Relaxed structures from a DFT study of interstitial O in amorphous In-Ga-Zn oxide (In:Ga:Zn = 5:1:3)

They can include metastable forms and reference structures, such as a clean host or a free molecule. Learned potentials proposed many of the starting structures, and made any amorphous part.

A periodic cell (Ga8In40O97Zn24, charge -2), relaxed in HSE06:
169
Lattice="13.0195 0 0 0 13.0195 0 0 0 13.0195" pbc="T T T"
O 10.801 10.505 0.12
O 5.506 0.478 0.212
In 1.199 1.086 0.221
O 0.531 8.573 0.334
In 2.653 8.971 0.354
O 9.478 2.354 0.532
O 12.165 0.543 0.65
In 11.58 2.75 0.639
In 9.01 7.307 0.606
O 6.98 7.912 0.644
O 4.019 5.119 0.711
O 11.121 7.186 0.713
In 7.873 3.744 0.756
In 3.78 12.466 0.798
In 2.086 4.165 0.969
Ga 6.293 9.584 0.965
O 2.557 10.891 0.994
In 5.122 6.92 1.057
O 5.911 3.091 1.191
O 0.554 2.75 1.406
In 11.815 9.111 1.423
Zn 9.051 0.673 1.488
Zn 9.374 10.804 1.578
O 4.769 8.939 1.778
O 7.378 10.891 1.766
O 0.659 5.805 1.915
O 2.345 0.637 1.972
Zn 5.771 1.205 2.077
O 9.655 8.958 2.091
O 11 3.837 2.379
Zn 12.114 12.709 2.408
O 10.12 12.411 2.525
O 2.194 8.603 2.57
Zn 1.608 10.617 2.644
O 12.708 10.841 2.614
In 4.727 4.107 2.656
O 8.871 6.301 2.747
O 7.593 0.713 2.773
O 2.737 3.554 2.84
O 7.929 3.936 2.811
O 5.579 5.967 2.806
O 4.844 12.543 2.79
Ga 1.583 1.988 3.219
Zn 0.895 7.413 3.248
Ga 9.639 4.537 3.405
In 12.569 4.796 3.362
O 12.078 8.351 3.466
O 0.128 0.79 3.614
O 5.441 2.353 3.635
In 6.552 11.649 3.569
Zn 7.225 5.852 3.669
In 10.103 7.681 3.715
In 3.894 9.11 3.683
Zn 3.285 12.714 4.033
In 7.546 2.288 4.116
O 2.707 10.892 4.242
O 0.589 3.309 4.291
O 10.891 5.692 4.339
Zn 9.594 12.348 4.372
O 5.647 10.027 4.456
In 12.354 10.238 4.634
O 2.794 1.399 4.795
O 0.879 6.206 4.788
O 9.21 3.384 4.907
O 4.129 4.445 4.978
In 2.091 4.51 5.019
O 7.759 12.346 5.134
O 4.269 7.651 5.159
O 10.431 10.788 5.181
Ga 12.814 0.691 5.386
O 10.881 0.66 5.531
In 4.606 2.438 5.526
O 6.931 5.622 5.572
O 9.248 7.918 5.586
O 0.826 9.195 5.569
O 0.127 11.929 5.803
Zn 4.956 5.964 5.904
O 6.687 2.459 5.981
Zn 10.417 2.44 6.128
Zn 10.813 5.727 6.278
Zn 0.571 7.473 6.349
In 5.284 9.046 6.299
In 1.865 10.728 6.499
In 7.797 4.022 6.736
Zn 7.961 6.94 6.737
O 0.447 1.747 6.758
O 11.499 3.973 6.797
O 3.214 12.323 6.759
In 10.862 12.037 6.931
Ga 7.309 12.08 6.91
O 1.65 4.26 7.023
In 10.312 8.766 7.106
O 11.733 7.183 7.22
In 2.317 1.049 7.287
O 6.247 10.633 7.301
O 3.937 2.303 7.45
O 9.168 5.452 7.39
O 3.556 9.638 7.367
O 6.412 7.776 7.504
O 11.619 10.179 7.511
Ga 0.065 3.511 7.642
O 9.176 2.552 7.655
O 6.318 0.306 7.821
O 4.473 5.491 7.811
O 8.919 11.915 7.823
Zn 4.462 11.398 7.933
O 1.338 7.496 8.16
Zn 7.608 1.672 8.359
In 2.254 5.575 8.541
O 11.902 12.755 8.509
O 8.924 8.495 8.602
O 6.799 3.536 8.673
In 10.334 4.016 8.738
Zn 7.044 9.346 8.72
O 1.447 10.649 8.732
In 4.703 3.604 8.911
O 12.078 2.823 9.081
O 0.236 5.016 9.118
In 2.798 8.83 9.215
O 1.796 0.706 9.322
In 5.409 6.81 9.268
In 12.413 6.99 9.27
In 12.387 10.887 9.309
Zn 5.633 0.265 9.667
O 5.106 8.86 9.653
Ga 8.633 11.874 9.703
O 7.43 6.393 9.846
O 2.836 3.962 9.889
O 10.479 6.037 9.891
O 3.3 6.848 9.869
O 4.343 11.791 9.854
In 12.577 1.026 9.95
Ga 9.034 7.261 9.973
O 7.848 0.544 10.052
O 7.287 10.722 10.079
O 11.93 9.079 10.226
O 4.773 1.877 10.355
O 9.295 3.609 10.502
O 10.194 11.326 10.486
In 2.174 11.785 10.454
In 7.337 4.473 10.558
In 2.634 2.02 10.738
O 5.267 4.985 10.706
Zn 5.455 10.361 10.796
Zn 0.265 4.123 10.896
O 0.002 12.069 11.017
O 0.282 6.991 11.097
O 2.252 9.699 11.151
O 10.904 1.152 11.283
Zn 10.32 9.567 11.342
O 0.623 2.186 11.439
Zn 0.459 8.886 11.407
In 8.931 1.649 11.487
Zn 10.191 5.017 11.644
In 3.419 5.65 11.613
O 9.203 8.085 11.606
O 7.18 2.861 11.91
O 2.629 0.045 12.062
O 1.514 5.061 12.248
In 11.163 12.328 12.172
In 5.167 2.423 12.384
O 11.844 4.412 12.362
O 3.829 7.526 12.575
O 3.131 2.641 12.723
O 8.567 5.379 12.716
O 5.663 10.736 12.676
O 8.721 12.815 12.776
Zn 6.957 12.166 12.913
In 12.875 6.338 13.007
